Relaxed structures from a DFT study of an adlayer of SiF on Pt(111)

They can include metastable forms and reference structures, such as a clean host or a free molecule. Learned potentials proposed many of the starting structures, and made any amorphous part.

A slab (F12Pt76Si12), relaxed in rev-vdW-DF2 with the first 38 atoms held:
100
Lattice="12.1874 0 0 -6.0937 10.5546 0 0 0 25" pbc="T T F"
Pt 0 0 6
Pt 4.811 0.555 6
Pt 9.622 1.111 6
Pt 2.245 1.667 6
Pt 7.056 2.222 6
Pt -0.321 2.777 6
Pt 4.49 3.333 6
Pt 9.301 3.889 6
Pt 1.924 4.444 6
Pt 6.735 5 6
Pt -0.641 5.555 6
Pt 4.169 6.111 6
Pt -3.207 6.666 6
Pt 1.604 7.222 6
Pt 6.414 7.777 6
Pt -0.962 8.333 6
Pt 3.849 8.888 6
Pt -3.528 9.444 6
Pt 1.283 9.999 6
Pt 3.207 0.37 8.283
Pt 8.018 0.926 8.283
Pt 0.641 1.481 8.283
Pt 5.452 2.037 8.283
Pt 10.263 2.592 8.283
Pt 2.886 3.148 8.283
Pt 7.697 3.703 8.283
Pt 0.321 4.259 8.283
Pt 5.132 4.814 8.283
Pt -2.245 5.37 8.283
Pt 2.566 5.925 8.283
Pt 7.377 6.481 8.283
Pt 0 7.036 8.283
Pt 4.811 7.592 8.283
Pt -2.566 8.147 8.283
Pt 2.245 8.703 8.283
Pt -5.132 9.258 8.283
Pt -0.321 9.814 8.283
Pt 4.49 10.369 8.283
Pt 1.586 0.256 10.548
Pt 8.742 2.423 10.545
Pt 6.095 3.463 10.504
Pt 3.172 7.315 10.494
Pt 5.48 9.06 10.521
Pt -1.891 9.672 10.542
Pt 6.448 0.726 10.587
Pt 11.268 1.343 10.617
Pt 3.851 1.864 10.582
Pt 1.269 3.036 10.579
Pt 3.529 4.601 10.62
Pt 8.295 5.25 10.597
Pt 0.895 5.742 10.603
Pt -1.647 6.891 10.596
Pt -4.198 7.999 10.636
Pt 0.628 8.533 10.585
Pt 2.876 10.175 10.609
Pt -1.317 4.111 10.73
Pt 5.759 6.291 10.666
Pt 3.84 8.609 12.66
Pt 7.342 2.063 12.808
Pt -3.372 9.779 12.801
Pt 9.912 0.824 12.918
Pt 0.969 1.734 12.902
Pt 6.18 4.637 12.857
Pt 1.461 7.235 12.938
Pt 4.96 0.797 13.034
Pt 8.989 4.21 13.002
Pt 1.328 4.47 13.048
Pt -0.855 8.643 12.981
Pt 3.632 3.072 13.056
Pt -0.961 5.798 13.05
Pt 3.783 5.897 13.11
Pt -3.401 7.023 13.096
Pt 6.135 9.842 13.091
Pt 1.627 9.964 13.442
Pt 6.098 7.212 13.581
Si 2.822 1.137 14.107
Pt -1.061 3.021 14.105
Si 5.659 2.829 14.186
Si 7.633 5.48 14.415
Si 8.929 2.303 14.486
Si -4.559 8.698 14.464
Si 11.609 0.84 14.637
Si -1.701 7.31 14.608
Si 2.938 4.501 14.695
Si -0.248 10.098 14.7
Si 0.001 4.815 14.935
Si 2.255 8.245 14.892
Si 4.325 7.244 15.047
F 2.754 1.098 15.712
F 5.676 2.836 15.787
F 8.501 2.05 16.007
F 7.755 5.322 16
F -4.303 8.848 16.032
F 11.529 0.36 16.163
F -1.757 7.348 16.196
F -0.574 10.183 16.249
F 2.983 4.387 16.28
F 1.395 8.189 16.267
F 0.335 5.411 16.376
F 4.755 6.72 16.51

A slab (F12Pt76Si12), relaxed in rev-vdW-DF2 with the first 38 atoms held:
100
Lattice="12.1874 0 0 -6.0937 10.5546 0 0 0 25" pbc="T T F"
Pt 0 0 6
Pt 4.811 0.555 6
Pt 9.622 1.111 6
Pt 2.245 1.667 6
Pt 7.056 2.222 6
Pt -0.321 2.777 6
Pt 4.49 3.333 6
Pt 9.301 3.889 6
Pt 1.924 4.444 6
Pt 6.735 5 6
Pt -0.641 5.555 6
Pt 4.169 6.111 6
Pt -3.207 6.666 6
Pt 1.604 7.222 6
Pt 6.414 7.777 6
Pt -0.962 8.333 6
Pt 3.849 8.888 6
Pt -3.528 9.444 6
Pt 1.283 9.999 6
Pt 3.207 0.37 8.283
Pt 8.018 0.926 8.283
Pt 0.641 1.481 8.283
Pt 5.452 2.037 8.283
Pt 10.263 2.592 8.283
Pt 2.886 3.148 8.283
Pt 7.697 3.703 8.283
Pt 0.321 4.259 8.283
Pt 5.132 4.814 8.283
Pt -2.245 5.37 8.283
Pt 2.566 5.925 8.283
Pt 7.377 6.481 8.283
Pt 0 7.036 8.283
Pt 4.811 7.592 8.283
Pt -2.566 8.147 8.283
Pt 2.245 8.703 8.283
Pt -5.132 9.258 8.283
Pt -0.321 9.814 8.283
Pt 4.49 10.369 8.283
Pt 6.405 0.769 10.51
Pt 3.578 4.589 10.522
Pt 5.836 6.283 10.524
Pt 3.172 7.367 10.496
Pt 0.623 8.479 10.483
Pt -1.937 9.651 10.537
Pt 2.959 10.258 10.524
Pt 1.581 0.217 10.631
Pt 3.834 1.854 10.601
Pt 8.712 2.445 10.597
Pt 1.26 2.988 10.577
Pt 0.895 5.762 10.577
Pt -1.668 6.784 10.603
Pt -4.166 7.954 10.613
Pt 5.491 9.116 10.581
Pt 6.101 3.519 10.675
Pt -1.314 4.068 10.727
Pt 8.325 5.188 10.656
Pt 11.237 1.356 10.892
Pt 1.985 4.699 12.729
Pt 4.256 6.144 12.715
Pt -0.914 8.266 12.718
Pt 3.76 8.732 12.685
Pt 1.241 9.908 12.653
Pt 7.176 2.019 12.838
Pt -3.34 9.391 12.873
Pt 1.11 1.64 12.994
Pt 7.035 6.844 12.979
Pt 4.944 0.399 13.094
Pt 8.642 4.354 13.203
Pt -0.556 5.482 13.189
Pt 3.668 2.741 13.251
Pt 6.26 9.569 13.334
Pt 1.553 7.301 13.395
Pt 9.676 0.58 13.614
Pt -1.304 2.922 13.56
Pt 5.929 4.298 13.612
Si 2.898 0.745 14.206
Si 5.17 7.677 14.18
Si 0.794 3.599 14.284
Pt -2.73 6.95 14.396
Si 5.576 2.133 14.525
Si 3.7 4.756 14.456
Si 2.373 9.253 14.547
Si -0.456 0.84 14.61
Si 8.668 2.379 14.555
Si -0.391 7.332 14.783
Si -4.337 8.559 14.822
Si 7.5 5.556 14.904
Si -1.948 4.824 14.957
F 2.808 0.66 15.805
F 4.954 7.534 15.761
F 1.049 3.666 15.859
F 3.445 5.065 15.993
F 5.602 1.911 16.101
F 8.37 2.495 16.121
F 2.356 9.228 16.138
F -0.231 0.899 16.186
F 0.008 7.55 16.314
F -4.694 8.841 16.35
F -1.721 4.463 16.493
F 7.177 5.455 16.464

A slab (F12Pt76Si12), relaxed in rev-vdW-DF2 with the first 38 atoms held:
100
Lattice="12.1874 0 0 -6.0937 10.5546 0 0 0 25" pbc="T T F"
Pt 0 0 6
Pt 4.811 0.555 6
Pt 9.622 1.111 6
Pt 2.245 1.667 6
Pt 7.056 2.222 6
Pt -0.321 2.777 6
Pt 4.49 3.333 6
Pt 9.301 3.889 6
Pt 1.924 4.444 6
Pt 6.735 5 6
Pt -0.641 5.555 6
Pt 4.169 6.111 6
Pt -3.207 6.666 6
Pt 1.604 7.222 6
Pt 6.414 7.777 6
Pt -0.962 8.333 6
Pt 3.849 8.888 6
Pt -3.528 9.444 6
Pt 1.283 9.999 6
Pt 3.207 0.37 8.283
Pt 8.018 0.926 8.283
Pt 0.641 1.481 8.283
Pt 5.452 2.037 8.283
Pt 10.263 2.592 8.283
Pt 2.886 3.148 8.283
Pt 7.697 3.703 8.283
Pt 0.321 4.259 8.283
Pt 5.132 4.814 8.283
Pt -2.245 5.37 8.283
Pt 2.566 5.925 8.283
Pt 7.377 6.481 8.283
Pt 0 7.036 8.283
Pt 4.811 7.592 8.283
Pt -2.566 8.147 8.283
Pt 2.245 8.703 8.283
Pt -5.132 9.258 8.283
Pt -0.321 9.814 8.283
Pt 4.49 10.369 8.283
Pt 1.257 2.91 10.518
Pt 6.102 3.5 10.541
Pt 8.277 5.257 10.51
Pt 0.91 5.772 10.507
Pt -1.687 6.95 10.534
Pt 1.571 0.179 10.556
Pt 6.446 0.74 10.614
Pt 11.263 1.255 10.607
Pt 3.865 1.826 10.555
Pt 8.696 2.406 10.559
Pt -1.318 4.045 10.581
Pt 5.711 6.265 10.61
Pt 3.171 7.343 10.568
Pt 0.652 8.523 10.641
Pt -1.881 9.663 10.605
Pt 2.932 10.155 10.585
Pt 3.513 4.603 10.697
Pt -4.224 7.986 10.687
Pt 5.444 9.023 10.709
Pt 1.333 4.356 12.732
Pt -0.877 5.701 12.682
Pt 9.056 4.279 12.826
Pt -3.438 9.752 12.833
Pt 9.849 1.257 12.868
Pt 7.268 2.247 12.939
Pt 5.639 4.667 12.915
Pt 1.072 1.66 12.982
Pt 3.502 2.924 13.001
Pt 3.78 8.277 12.979
Pt 1.573 9.931 12.968
Pt 5.044 0.655 13.119
Pt 6.25 7.312 13.139
Pt 1.438 7.023 13.156
Pt -0.865 8.391 13.159
Pt -3.234 7.046 13.264
Pt 5.773 10.037 13.519
Si 7.477 5.42 14.076
Si 2.957 1.025 14.22
Pt -0.913 3.369 14.242
Si 5.459 2.777 14.284
Pt 3.334 5.279 14.264
Si 3.457 10.055 14.367
Si -4.652 8.709 14.472
Si 9.043 2.686 14.561
Si 0.044 9.879 14.645
Si 4.612 7.027 14.77
Si -0.127 1.355 14.96
Si -1.62 6.994 14.961
Si 1.531 6.196 15.351
F 7.438 5.248 15.676
F 2.926 0.961 15.818
Si -0.505 5.05 15.786
F 5.484 2.743 15.877
F 3.316 10.162 15.955
F 8.543 2.478 16.062
F -4.542 8.734 16.056
F 4.925 7.586 16.233
F -1.941 7.929 16.245
F 0.119 9.989 16.22
F 0.156 1.024 16.492
F 1.78 7.337 16.471
F -0.78 4.746 17.344

A slab (F13Pt76Si13), relaxed in rev-vdW-DF2 with the first 38 atoms held:
102
Lattice="12.1874 0 0 -6.0937 10.5546 0 0 0 25" pbc="T T F"
Pt 0 0 6
Pt 4.811 0.555 6
Pt 9.622 1.111 6
Pt 2.245 1.667 6
Pt 7.056 2.222 6
Pt -0.321 2.777 6
Pt 4.49 3.333 6
Pt 9.301 3.889 6
Pt 1.924 4.444 6
Pt 6.735 5 6
Pt -0.641 5.555 6
Pt 4.169 6.111 6
Pt -3.207 6.666 6
Pt 1.604 7.222 6
Pt 6.414 7.777 6
Pt -0.962 8.333 6
Pt 3.849 8.888 6
Pt -3.528 9.444 6
Pt 1.283 9.999 6
Pt 3.207 0.37 8.283
Pt 8.018 0.926 8.283
Pt 0.641 1.481 8.283
Pt 5.452 2.037 8.283
Pt 10.263 2.592 8.283
Pt 2.886 3.148 8.283
Pt 7.697 3.703 8.283
Pt 0.321 4.259 8.283
Pt 5.132 4.814 8.283
Pt -2.245 5.37 8.283
Pt 2.566 5.925 8.283
Pt 7.377 6.481 8.283
Pt 0 7.036 8.283
Pt 4.811 7.592 8.283
Pt -2.566 8.147 8.283
Pt 2.245 8.703 8.283
Pt -5.132 9.258 8.283
Pt -0.321 9.814 8.283
Pt 4.49 10.369 8.283
Pt 1.655 0.187 10.499
Pt 6.104 3.496 10.544
Pt 3.521 4.647 10.475
Pt -1.833 9.607 10.517
Pt 6.432 0.732 10.574
Pt 3.86 1.85 10.564
Pt 8.668 2.382 10.617
Pt 1.23 2.978 10.617
Pt -1.324 4.038 10.63
Pt 0.957 5.754 10.553
Pt 5.795 6.298 10.637
Pt -1.586 6.832 10.644
Pt 3.225 7.404 10.644
Pt 0.69 8.503 10.583
Pt 5.448 8.993 10.575
Pt 2.865 10.166 10.555
Pt 11.231 1.265 10.69
Pt 8.377 5.172 10.668
Pt -4.149 7.907 10.67
Pt -5.66 10.089 12.727
Pt 4.274 3.413 12.807
Pt 0.268 4.449 12.817
Pt 6.652 4.838 12.835
Pt 2.707 5.783 12.849
Pt -3.127 9.438 12.763
Pt 3.967 10.479 12.895
Pt 7.683 1.195 12.969
Pt 2.181 1.648 12.968
Pt -0.669 8.334 12.973
Pt 4.984 0.717 13.059
Pt 9.238 3.461 13.136
Pt 2.1 8.507 13.108
Pt -2.011 5.98 13.339
Pt 4.94 7.605 13.252
Si 0.685 6.616 13.836
Pt 7.651 7.264 13.753
Si 6.241 2.715 13.908
Si 2.172 3.718 13.985
Si 4.709 5.441 14.044
Pt -0.318 2.029 14.154
Si 0.574 9.98 14.155
Si 9.499 1.522 14.544
Si 8.243 5.142 14.515
Si -2.405 8.033 14.6
Si -1.184 4.119 14.652
Si 3.443 0.789 14.816
Si 3.486 8.549 14.943
Pt -4.277 9.743 15.316
Pt 5.132 10.179 15.324
F 0.644 6.509 15.438
Si 6.147 8.044 15.388
F 6.332 2.798 15.501
F 2.182 3.859 15.582
F 4.682 5.182 15.618
F 0.563 9.992 15.759
Si 0.748 1.136 16.042
F 3.931 1.704 16.045
F 8.968 1.702 16.051
F 8.153 4.885 16.08
F -1.899 7.863 16.113
F -1.196 4.463 16.205
F 3.014 7.696 16.211
F 5.991 7.145 16.696
F 0.928 1.952 17.389

A slab (F13Pt76Si13), relaxed in rev-vdW-DF2 with the first 38 atoms held:
102
Lattice="12.1874 0 0 -6.0937 10.5546 0 0 0 25" pbc="T T F"
Pt 0 0 6
Pt 4.811 0.555 6
Pt 9.622 1.111 6
Pt 2.245 1.667 6
Pt 7.056 2.222 6
Pt -0.321 2.777 6
Pt 4.49 3.333 6
Pt 9.301 3.889 6
Pt 1.924 4.444 6
Pt 6.735 5 6
Pt -0.641 5.555 6
Pt 4.169 6.111 6
Pt -3.207 6.666 6
Pt 1.604 7.222 6
Pt 6.414 7.777 6
Pt -0.962 8.333 6
Pt 3.849 8.888 6
Pt -3.528 9.444 6
Pt 1.283 9.999 6
Pt 3.207 0.37 8.283
Pt 8.018 0.926 8.283
Pt 0.641 1.481 8.283
Pt 5.452 2.037 8.283
Pt 10.263 2.592 8.283
Pt 2.886 3.148 8.283
Pt 7.697 3.703 8.283
Pt 0.321 4.259 8.283
Pt 5.132 4.814 8.283
Pt -2.245 5.37 8.283
Pt 2.566 5.925 8.283
Pt 7.377 6.481 8.283
Pt 0 7.036 8.283
Pt 4.811 7.592 8.283
Pt -2.566 8.147 8.283
Pt 2.245 8.703 8.283
Pt -5.132 9.258 8.283
Pt -0.321 9.814 8.283
Pt 4.49 10.369 8.283
Pt 8.716 2.434 10.538
Pt -1.669 6.905 10.503
Pt 0.659 8.512 10.542
Pt 1.577 0.198 10.554
Pt 6.443 0.758 10.586
Pt 3.849 1.855 10.634
Pt 1.268 2.99 10.594
Pt 6.092 3.503 10.588
Pt -1.308 4.034 10.601
Pt 3.52 4.564 10.604
Pt 8.302 5.257 10.582
Pt 0.966 5.701 10.567
Pt 3.199 7.342 10.557
Pt -4.171 8.028 10.596
Pt 5.446 9.064 10.601
Pt -1.907 9.696 10.557
Pt 2.931 10.194 10.584
Pt 11.253 1.302 10.684
Pt 5.786 6.279 10.651
Pt -0.81 5.673 12.643
Pt -1.022 8.341 12.822
Pt 1.369 1.605 12.863
Pt 7.472 2.037 12.865
Pt 4.017 5.938 12.904
Pt 7.334 6.933 12.934
Pt 3.8 8.601 12.89
Pt -3.282 9.722 12.943
Pt 1.348 9.891 12.898
Pt 9.049 4.385 13.004
Pt 1.444 7.123 12.987
Pt 10.092 0.72 13.136
Pt 5.112 0.603 13.189
Pt 3.863 3.04 13.151
Pt 6.269 4.502 13.199
Pt 6.329 9.472 13.298
Pt 1.48 4.487 13.411
Pt -0.832 3.065 13.521
Si 5.361 7.405 14.124
Si 3.089 1.09 14.283
Si -0.167 0.898 14.447
Si 5.822 2.541 14.392
Si 9.18 2.508 14.356
Pt -2.547 6.771 14.495
Si 2.902 9.855 14.579
Si 3.372 4.694 14.685
Si 7.84 5.363 14.785
Si -4.018 8.533 14.765
Si -0.202 9.416 14.752
Si 0.888 7.375 15.231
Si 0.099 4.211 15.318
F 5.364 7.284 15.726
F 2.933 1.102 15.869
F 9.008 2.458 15.948
F -0.185 0.83 16.04
F 5.855 2.488 15.983
Si -0.979 6.162 16.066
F -0.786 10.018 16.136
F 3.61 4.75 16.248
F 2.2 7.279 16.192
F -4.412 8.977 16.248
F 2.917 9.942 16.164
F 7.407 4.973 16.273
F 0.853 3.388 16.478
F -1.197 6.256 17.655

A slab (F13Pt76Si13), relaxed in rev-vdW-DF2 with the first 38 atoms held:
102
Lattice="12.1874 0 0 -6.0937 10.5546 0 0 0 25" pbc="T T F"
Pt 0 0 6
Pt 4.811 0.555 6
Pt 9.622 1.111 6
Pt 2.245 1.667 6
Pt 7.056 2.222 6
Pt -0.321 2.777 6
Pt 4.49 3.333 6
Pt 9.301 3.889 6
Pt 1.924 4.444 6
Pt 6.735 5 6
Pt -0.641 5.555 6
Pt 4.169 6.111 6
Pt -3.207 6.666 6
Pt 1.604 7.222 6
Pt 6.414 7.777 6
Pt -0.962 8.333 6
Pt 3.849 8.888 6
Pt -3.528 9.444 6
Pt 1.283 9.999 6
Pt 3.207 0.37 8.283
Pt 8.018 0.926 8.283
Pt 0.641 1.481 8.283
Pt 5.452 2.037 8.283
Pt 10.263 2.592 8.283
Pt 2.886 3.148 8.283
Pt 7.697 3.703 8.283
Pt 0.321 4.259 8.283
Pt 5.132 4.814 8.283
Pt -2.245 5.37 8.283
Pt 2.566 5.925 8.283
Pt 7.377 6.481 8.283
Pt 0 7.036 8.283
Pt 4.811 7.592 8.283
Pt -2.566 8.147 8.283
Pt 2.245 8.703 8.283
Pt -5.132 9.258 8.283
Pt -0.321 9.814 8.283
Pt 4.49 10.369 8.283
Pt 1.614 0.161 10.513
Pt 8.722 2.424 10.518
Pt 1.239 3.012 10.529
Pt 6.067 3.446 10.518
Pt 8.306 5.248 10.515
Pt 0.719 8.552 10.54
Pt 5.465 9.007 10.535
Pt -1.901 9.654 10.52
Pt 11.254 1.304 10.635
Pt -1.32 4.125 10.603
Pt 3.522 4.589 10.581
Pt 0.945 5.778 10.595
Pt 5.782 6.253 10.631
Pt 3.214 7.365 10.6
Pt 2.945 10.196 10.589
Pt 6.438 0.748 10.672
Pt 3.845 1.825 10.671
Pt -1.618 6.876 10.65
Pt -4.15 7.951 10.853
Pt -0.745 8.535 12.749
Pt 1.716 1.719 12.853
Pt 7.583 2.076 12.883
Pt 9.142 4.433 12.903
Pt 1.675 4.467 12.915
Pt 6.446 4.57 12.895
Pt 4.031 8.561 12.944
Pt 6.424 9.927 12.871
Pt 4.035 5.858 12.974
Pt -3.058 9.907 12.991
Pt 1.601 9.908 13.023
Pt 10.092 0.768 13.111
Pt -0.721 3.031 13.1
Pt 4.107 3.043 13.145
Pt -0.745 5.838 13.114
Pt 1.587 7.22 13.177
Pt 6.542 7.243 13.25
Pt 5.355 0.641 13.516
Pt -2.956 7.288 13.729
Si -0.031 1.131 14.288
Si 9.344 2.642 14.296
Si 3.294 1.164 14.439
Si 6.042 2.821 14.411
Si 7.828 5.586 14.459
Si -4.472 8.875 14.523
Si 3.214 4.531 14.633
Si 0.197 4.389 14.656
Si 4.773 7.219 14.665
Si 3.235 9.849 14.661
Si 0.355 9.954 15.103
Si -1.373 6.731 15.277
Si 0.728 7.685 15.323
F 0.003 1.098 15.885
F 9.334 2.642 15.895
F 3.066 1.25 16.02
F 6.064 3.005 15.995
F 7.612 5.359 16.026
F -4.663 9.118 16.091
F 0.367 4.193 16.227
F 3.227 4.57 16.221
F 3.381 9.822 16.245
F 4.726 7.22 16.252
F 6.814 0.289 16.403
F -1.859 5.865 16.546
F 1.716 7.2 16.517

A slab (F13Pt76Si13), relaxed in rev-vdW-DF2 with the first 38 atoms held:
102
Lattice="12.1874 0 0 -6.0937 10.5546 0 0 0 25" pbc="T T F"
Pt 0 0 6
Pt 4.811 0.555 6
Pt 9.622 1.111 6
Pt 2.245 1.667 6
Pt 7.056 2.222 6
Pt -0.321 2.777 6
Pt 4.49 3.333 6
Pt 9.301 3.889 6
Pt 1.924 4.444 6
Pt 6.735 5 6
Pt -0.641 5.555 6
Pt 4.169 6.111 6
Pt -3.207 6.666 6
Pt 1.604 7.222 6
Pt 6.414 7.777 6
Pt -0.962 8.333 6
Pt 3.849 8.888 6
Pt -3.528 9.444 6
Pt 1.283 9.999 6
Pt 3.207 0.37 8.283
Pt 8.018 0.926 8.283
Pt 0.641 1.481 8.283
Pt 5.452 2.037 8.283
Pt 10.263 2.592 8.283
Pt 2.886 3.148 8.283
Pt 7.697 3.703 8.283
Pt 0.321 4.259 8.283
Pt 5.132 4.814 8.283
Pt -2.245 5.37 8.283
Pt 2.566 5.925 8.283
Pt 7.377 6.481 8.283
Pt 0 7.036 8.283
Pt 4.811 7.592 8.283
Pt -2.566 8.147 8.283
Pt 2.245 8.703 8.283
Pt -5.132 9.258 8.283
Pt -0.321 9.814 8.283
Pt 4.49 10.369 8.283
Pt 3.813 1.889 10.492
Pt 6.096 3.444 10.518
Pt 3.511 4.654 10.533
Pt -1.647 6.931 10.521
Pt 5.543 9.08 10.517
Pt 1.59 0.226 10.592
Pt 6.442 0.709 10.595
Pt 11.234 1.285 10.564
Pt 8.677 2.352 10.638
Pt -1.287 4.032 10.628
Pt 8.371 5.175 10.618
Pt 0.929 5.715 10.584
Pt 5.836 6.281 10.584
Pt 3.23 7.378 10.622
Pt -4.142 7.986 10.617
Pt 0.717 8.508 10.585
Pt -1.95 9.679 10.568
Pt 1.268 2.982 10.74
Pt 2.905 10.125 10.655
Pt -0.928 5.779 12.71
Pt 4.67 0.751 12.845
Pt 3.568 3.246 12.848
Pt 6.692 4.639 12.796
Pt -0.756 8.644 12.805
Pt 4.389 8.609 12.797
Pt 9.871 0.866 12.905
Pt 0.543 1.274 12.87
Pt 4.335 5.952 12.92
Pt 9.347 3.884 12.984
Pt -3.523 9.608 13.027
Pt 7.265 1.699 13.12
Pt 1.65 6.606 13.092
Pt 7.18 7.268 13.068
Pt 0.885 3.987 13.475
Pt 1.863 9.29 13.479
Si 2.583 1.345 13.876
Si 5.548 3.021 14
Si 2.809 4.934 14.331
Si 0.057 10.41 14.325
Si 8.304 5.472 14.383
Pt -2.487 7.298 14.358
Si 5.416 7.25 14.56
Pt 6.27 9.557 14.592
Pt -1.053 2.522 14.723
Si 3.835 9.927 14.697
Si 8.841 2.339 14.758
Si 1.198 7.647 15.098
Si -3.772 8.933 15.337
F 2.559 1.488 15.502
F 5.411 3.063 15.591
Si -0.113 4.389 15.669
Si -0.027 0.885 15.922
F 3.078 4.937 15.897
F 7.857 5.049 15.875
Si -0.86 6.674 15.868
F -0.204 10.433 15.904
F 5.267 6.728 16.06
F 8.158 2.253 16.201
F 3.41 10.159 16.238
F 2.287 7.635 16.291
F -3.215 9.576 16.689
F 0.792 4.125 16.975
F 0.417 0.946 17.443
F -1.147 7.005 17.419

A slab (F14Pt76Si14), relaxed in rev-vdW-DF2 with the first 38 atoms held:
104
Lattice="12.1874 0 0 -6.0937 10.5546 0 0 0 25" pbc="T T F"
Pt 0 0 6
Pt 4.811 0.555 6
Pt 9.622 1.111 6
Pt 2.245 1.667 6
Pt 7.056 2.222 6
Pt -0.321 2.777 6
Pt 4.49 3.333 6
Pt 9.301 3.889 6
Pt 1.924 4.444 6
Pt 6.735 5 6
Pt -0.641 5.555 6
Pt 4.169 6.111 6
Pt -3.207 6.666 6
Pt 1.604 7.222 6
Pt 6.414 7.777 6
Pt -0.962 8.333 6
Pt 3.849 8.888 6
Pt -3.528 9.444 6
Pt 1.283 9.999 6
Pt 3.207 0.37 8.283
Pt 8.018 0.926 8.283
Pt 0.641 1.481 8.283
Pt 5.452 2.037 8.283
Pt 10.263 2.592 8.283
Pt 2.886 3.148 8.283
Pt 7.697 3.703 8.283
Pt 0.321 4.259 8.283
Pt 5.132 4.814 8.283
Pt -2.245 5.37 8.283
Pt 2.566 5.925 8.283
Pt 7.377 6.481 8.283
Pt 0 7.036 8.283
Pt 4.811 7.592 8.283
Pt -2.566 8.147 8.283
Pt 2.245 8.703 8.283
Pt -5.132 9.258 8.283
Pt -0.321 9.814 8.283
Pt 4.49 10.369 8.283
Pt 3.856 1.848 10.527
Pt 3.495 4.577 10.505
Pt 0.872 5.709 10.499
Pt 3.145 7.371 10.533
Pt -4.088 7.963 10.52
Pt 5.481 9.119 10.547
Pt 1.603 0.194 10.629
Pt 6.436 0.748 10.582
Pt 11.261 1.322 10.647
Pt 8.7 2.401 10.623
Pt 1.256 2.934 10.566
Pt 6.103 3.53 10.63
Pt 8.326 5.217 10.566
Pt 5.757 6.319 10.556
Pt -1.63 6.839 10.639
Pt 0.595 8.565 10.627
Pt -1.947 9.662 10.594
Pt 2.883 10.148 10.613
Pt -1.317 4.066 10.874
Pt 6.705 7.976 12.693
Pt 1.3 7.062 12.809
Pt 3.978 8.541 12.824
Pt 4.815 0.635 12.936
Pt 9.835 0.837 12.89
Pt 7.177 2.089 12.926
Pt 3.551 3.101 12.914
Pt 1.086 4.378 12.862
Pt 3.676 5.859 12.884
Pt 0.98 1.539 12.957
Pt 8.876 4.348 13.028
Pt 6.311 5.206 12.976
Pt -1.144 8.498 12.961
Pt -1.123 5.896 13.239
Pt -3.578 9.764 13.159
Pt 1.572 9.671 13.47
Pt -1.06 3.113 13.815
Si 5.53 3.32 13.985
Si 2.931 1.254 14.192
Si 5.193 7.003 14.172
Si 8.973 2.442 14.397
Pt 5.774 9.969 14.359
Si 2.646 4.618 14.486
Pt -3.335 7.357 14.459
Si 6.374 0.588 14.602
Si 7.762 5.38 14.763
Si 3.517 9.933 14.792
Si 1.12 7.875 14.934
Si -0.044 1.519 15.131
Si -0.909 4.869 15.33
Si -4.561 9.086 15.329
Si -1.115 8.155 15.37
F 5.389 3.266 15.584
F 2.984 1.374 15.788
F 5.217 6.91 15.776
F 8.757 2.285 15.979
F 2.94 4.599 16.041
F 2.187 7.436 16.061
F 6.411 0.881 16.158
F 7.459 4.768 16.215
F -1.408 9.529 16.189
F 0.4 4.837 16.281
F 3.114 10.05 16.338
Si -2.28 6.407 16.375
F 0.405 1.946 16.601
F -4.16 9.469 16.829
F -2.917 6.448 17.84

A slab (F14Pt76Si14), relaxed in rev-vdW-DF2 with the first 38 atoms held:
104
Lattice="12.1874 0 0 -6.0937 10.5546 0 0 0 25" pbc="T T F"
Pt 0 0 6
Pt 4.811 0.555 6
Pt 9.622 1.111 6
Pt 2.245 1.667 6
Pt 7.056 2.222 6
Pt -0.321 2.777 6
Pt 4.49 3.333 6
Pt 9.301 3.889 6
Pt 1.924 4.444 6
Pt 6.735 5 6
Pt -0.641 5.555 6
Pt 4.169 6.111 6
Pt -3.207 6.666 6
Pt 1.604 7.222 6
Pt 6.414 7.777 6
Pt -0.962 8.333 6
Pt 3.849 8.888 6
Pt -3.528 9.444 6
Pt 1.283 9.999 6
Pt 3.207 0.37 8.283
Pt 8.018 0.926 8.283
Pt 0.641 1.481 8.283
Pt 5.452 2.037 8.283
Pt 10.263 2.592 8.283
Pt 2.886 3.148 8.283
Pt 7.697 3.703 8.283
Pt 0.321 4.259 8.283
Pt 5.132 4.814 8.283
Pt -2.245 5.37 8.283
Pt 2.566 5.925 8.283
Pt 7.377 6.481 8.283
Pt 0 7.036 8.283
Pt 4.811 7.592 8.283
Pt -2.566 8.147 8.283
Pt 2.245 8.703 8.283
Pt -5.132 9.258 8.283
Pt -0.321 9.814 8.283
Pt 4.49 10.369 8.283
Pt 3.846 1.85 10.512
Pt 8.363 5.25 10.475
Pt 5.715 6.283 10.529
Pt 1.588 0.183 10.59
Pt 6.413 0.8 10.551
Pt 1.293 2.936 10.562
Pt 6.065 3.544 10.572
Pt -1.246 4.056 10.623
Pt 3.461 4.635 10.585
Pt 0.947 5.75 10.591
Pt 3.167 7.389 10.553
Pt -4.179 7.972 10.627
Pt 5.432 9.077 10.626
Pt -1.893 9.614 10.589
Pt 2.897 10.204 10.574
Pt 11.228 1.29 10.717
Pt 8.685 2.392 10.662
Pt -1.594 6.844 10.652
Pt 0.639 8.517 10.661
Si 7.13 5.211 12.43
Pt 2.931 2.994 12.831
Pt 9.226 4.172 12.795
Pt -3.408 9.464 12.845
Pt 1.266 10.288 12.833
Pt 4.777 0.812 12.943
Pt 2.306 6.185 12.942
Pt 6.135 7.491 12.95
Pt 3.703 8.778 12.858
Pt 6.948 2.638 13.034
Pt 4.901 4.908 13.005
Pt -0.489 5.386 12.996
Pt -1.059 8.132 13.006
Pt 0.162 2.616 13.06
Pt -5.968 10.376 13.175
Pt 9.748 1.064 13.367
Si 2.223 0.993 13.76
Si 1.444 4.362 14.064
Si 4.907 2.846 14.199
Si 4.19 6.842 14.182
Pt 8.313 6.421 14.33
Si -0.375 9.866 14.48
Si -4.777 8.589 14.56
Pt 1.284 8.101 14.673
Si 2.853 9.813 14.737
Si 8.386 2.454 14.817
Si -0.617 1.306 14.914
Pt -1.695 3.387 14.994
Si -1.817 7.183 14.959
F 2.313 1.066 15.373
F 1.79 4.169 15.659
F 4.788 2.82 15.784
Pt -0.29 5.689 15.816
F 4.32 6.864 15.783
F -0.614 10.442 15.956
F -5.012 9.041 16.068
F 7.773 1.82 16.162
F -2.017 8.233 16.213
F 3.388 10.027 16.235
F -0.281 0.801 16.382
F 6.946 4.604 16.527
Si 8.131 5.7 16.543
Si 0.781 7.462 16.759
Si -2.005 4.567 16.979
F 7.693 6.773 17.64
F 0.89 8.108 18.202
F -1.79 3.999 18.462
